Relaxed structures: In(101) on Sn-ended Zr2SnC(0001) (211 MAX structure)

The metal film is strained to fit the substrate, and the learned potential PET-MAD placed it. DFT then relaxed the substrate's upper half and the film's two nearest planes, with the rest of the film rigid.

The strained film alone (28 In atoms), relaxed in r2SCAN+rVV10:
28
Lattice="-1.6828 8.7439 0 -8.4138 2.9146 0 0 0 34.3073" pbc="T T F"
In -6.741 9.704 20.711
In -6.72 3.882 20.846
In -8.426 6.82 20.771
In -5.11 6.757 20.833
In -1.669 6.877 20.818
In -1.736 0.95 20.864
In -3.317 3.941 20.873
In -8.089 3.128 23.543
In -4.951 4.445 23.541
In -2.305 2.402 23.552
In -1.801 5.599 23.569
In -7.481 6.499 23.594
In -4.413 7.81 23.58
In -7.124 9.834 23.627
In -1.547 0.538 26.079
In -4.191 2.62 26.079
In -1.066 3.869 26.079
In -6.835 4.702 26.079
In -3.71 5.951 26.079
In -6.355 8.033 26.079
In -8.999 10.115 26.079
In -5.927 2.871 28.778
In -2.802 4.12 28.778
In -8.572 4.952 28.778
In -5.447 6.202 28.778
In -2.321 7.451 28.778
In -8.091 8.283 28.778
In -4.966 9.533 28.778

The substrate's slab alone (14 C, 14 Sn and 28 Zr atoms), relaxed in r2SCAN+rVV10:
56
Lattice="-1.6828 8.7439 0 -8.4138 2.9146 0 0 0 34.3073" pbc="T T F"
Zr -3.367 1.947 5.5
Zr -8.415 4.862 5.5
Zr -5.05 4.862 5.5
Zr -1.684 4.862 5.5
Zr -6.733 7.777 5.5
Zr -3.367 7.777 5.5
Zr -8.415 10.691 5.5
C -0.001 0.004 6.723
C -5.05 2.919 6.723
C -1.684 2.919 6.723
C -6.732 5.834 6.723
C -3.367 5.834 6.723
C -8.415 8.748 6.723
C -5.05 8.748 6.723
Zr -1.684 0.976 7.977
Zr -6.732 3.89 7.977
Zr -3.367 3.89 7.977
Zr -8.415 6.805 7.977
Zr -5.05 6.805 7.977
Zr -1.684 6.805 7.977
Zr -6.732 9.72 7.977
Sn -3.365 1.943 10.399
Sn -8.414 4.858 10.399
Sn -5.048 4.858 10.399
Sn -1.683 4.858 10.399
Sn -6.731 7.772 10.399
Sn -3.365 7.772 10.399
Sn -8.414 10.687 10.399
Zr -1.683 0.971 12.805
Zr -6.731 3.886 12.805
Zr -3.365 3.886 12.805
Zr -8.414 6.801 12.805
Zr -5.048 6.801 12.805
Zr -1.683 6.801 12.805
Zr -6.731 9.715 12.805
C 0 0 14.052
C -5.048 2.914 14.052
C -1.683 2.914 14.052
C -6.731 5.829 14.052
C -3.366 5.829 14.052
C -8.414 8.744 14.052
C -5.048 8.744 14.052
Zr -3.365 1.944 15.295
Zr -8.414 4.858 15.295
Zr -5.048 4.858 15.295
Zr -1.683 4.858 15.295
Zr -6.731 7.773 15.295
Zr -3.365 7.773 15.295
Zr -8.414 10.687 15.295
Sn -1.683 0.97 17.868
Sn -6.731 3.885 17.868
Sn -3.366 3.885 17.868
Sn -8.414 6.799 17.868
Sn -5.049 6.799 17.868
Sn -1.683 6.799 17.868
Sn -6.731 9.714 17.868

The strained film alone (28 In atoms), relaxed in r2SCAN+rVV10:
28
Lattice="-1.6828 8.7439 0 -8.4138 2.9146 0 0 0 34.3073" pbc="T T F"
In -5.838 2.541 20.414
In -2.713 3.79 20.414
In -8.482 4.623 20.414
In -5.357 5.872 20.414
In -2.232 7.121 20.414
In -8.002 7.954 20.414
In -4.876 9.203 20.414
In -1.984 1.99 23.03
In -7.753 2.823 23.03
In -4.628 4.072 23.03
In -1.503 5.321 23.03
In -7.272 6.154 23.03
In -4.147 7.403 23.03
In -6.791 9.485 23.03
In -3.85 2.256 25.54
In -0.725 3.506 25.54
In -6.494 4.338 25.54
In -3.369 5.587 25.54
In -6.013 7.669 25.54
In -2.888 8.918 25.54
In -8.658 9.751 25.54
In -5.586 2.507 28.239
In -2.461 3.756 28.239
In -8.23 4.589 28.239
In -5.105 5.838 28.239
In -1.98 7.087 28.239
In -7.75 7.92 28.239
In -4.624 9.169 28.239
